Relaxed crystal structures

AgPd2F5 (C2/m), relaxed in r2SCAN+rVV10:
{"group": "C2/m", "cell": {"a": 11.265, "b": 7.015, "c": 6.068, "beta": 112.67}, "sites": [["Ag", "4i", 0.412, 0, 0.6351], ["Pd", "2a", 0, 0, 0], ["Pd", "2c", 0, 0, 0.5], ["Pd", "4e", 0.25, 0.25, 0], ["F", "4i", 0.3673, 0, 0.0724], ["F", "8j", 0.122, 0.1968, 0.1842], ["F", "8j", 0.1272, 0.207, 0.6282]]}

Na2PdF5 (C2/m), relaxed in r2SCAN+rVV10:
{"group": "C2/m", "cell": {"a": 10.045, "b": 4.343, "c": 6.559, "beta": 126.16}, "sites": [["Na", "4i", 0.2046, 0, 0.751], ["Pd", "2a", 0, 0, 0], ["F", "2b", 0, 0.5, 0], ["F", "4i", 0.0519, 0, 0.3357], ["F", "4i", 0.2345, 0, 0.139]]}

K2PdF5 (Cmcm), relaxed in r2SCAN+rVV10:
{"group": "Cmcm", "cell": {"a": 8.458, "b": 7.931, "c": 8.252}, "sites": [["K", "8g", 0.247, 0.2434, 0.25], ["Pd", "4a", 0, 0, 0], ["F", "4c", 0, 0.9499, 0.25], ["F", "8e", 0.2318, 0, 0], ["F", "8f", 0, 0.2425, 0.0402]]}

Rb2PdF5 (P4/mmm), relaxed in r2SCAN+rVV10:
{"group": "P4/mmm", "cell": {"a": 5.944, "c": 4.217}, "sites": [["Rb", "2e", 0, 0.5, 0.5], ["Pd", "1a", 0, 0, 0], ["F", "1b", 0, 0, 0.5], ["F", "4j", 0.2329, 0.2329, 0]]}

K2MoF5 (C2/c), relaxed in r2SCAN+rVV10:
{"group": "C2/c", "cell": {"a": 12.068, "b": 6.001, "c": 7.972, "beta": 109.1}, "sites": [["K", "8f", 0.1712, 0.4699, 0.3362], ["Mo", "4a", 0, 0, 0], ["F", "4e", 0, 0.1075, 0.25], ["F", "8f", 0.1268, 0.238, 0.5906], ["F", "8f", 0.133, 0.224, 0.04]]}

Na2VF5 (P21/c), relaxed in r2SCAN+rVV10:
{"group": "P2_1/c", "cell": {"a": 7.385, "b": 5.233, "c": 10.839, "beta": 108.41}, "sites": [["Na", "4e", 0.1543, 0.007, 0.3695], ["Na", "4e", 0.3466, 0.5725, 0.1847], ["V", "2a", 0, 0, 0], ["V", "2b", 0.5, 0, 0], ["F", "4e", 0.0539, 0.6552, 0.6688], ["F", "4e", 0.1103, 0.1869, 0.5744], ["F", "4e", 0.251, 0.649, 0.5035], ["F", "4e", 0.3801, 0.2135, 0.8553], ["F", "4e", 0.4856, 0.7316, 0.8786]]}

Na2PdF5 (P21/c), relaxed in r2SCAN+rVV10:
{"group": "P2_1/c", "cell": {"a": 7.796, "b": 5.237, "c": 10.829, "beta": 108.37}, "sites": [["Na", "4e", 0.1508, 0.0209, 0.3715], ["Na", "4e", 0.3437, 0.5737, 0.1842], ["Pd", "2a", 0, 0, 0], ["Pd", "2b", 0.5, 0, 0], ["F", "4e", 0.0602, 0.661, 0.6744], ["F", "4e", 0.1138, 0.1814, 0.5742], ["F", "4e", 0.2507, 0.6747, 0.5017], ["F", "4e", 0.3735, 0.2155, 0.8519], ["F", "4e", 0.4907, 0.7293, 0.8738]]}

K2MoF5 (Pnma), relaxed in r2SCAN+rVV10:
{"group": "Pnma", "cell": {"a": 7.506, "b": 5.802, "c": 11.643}, "sites": [["K", "4c", -0.0088, 0.25, 0.7758], ["K", "4c", 0.649, 0.25, 0.0808], ["Mo", "4c", 0.1748, 0.25, 0.0623], ["F", "4a", 0, 0, 0], ["F", "8d", 0.3355, -0.0052, 0.1159], ["F", "4c", 0.2923, 0.25, 0.9027], ["F", "4c", 1.0326, 0.25, 0.2094]]}
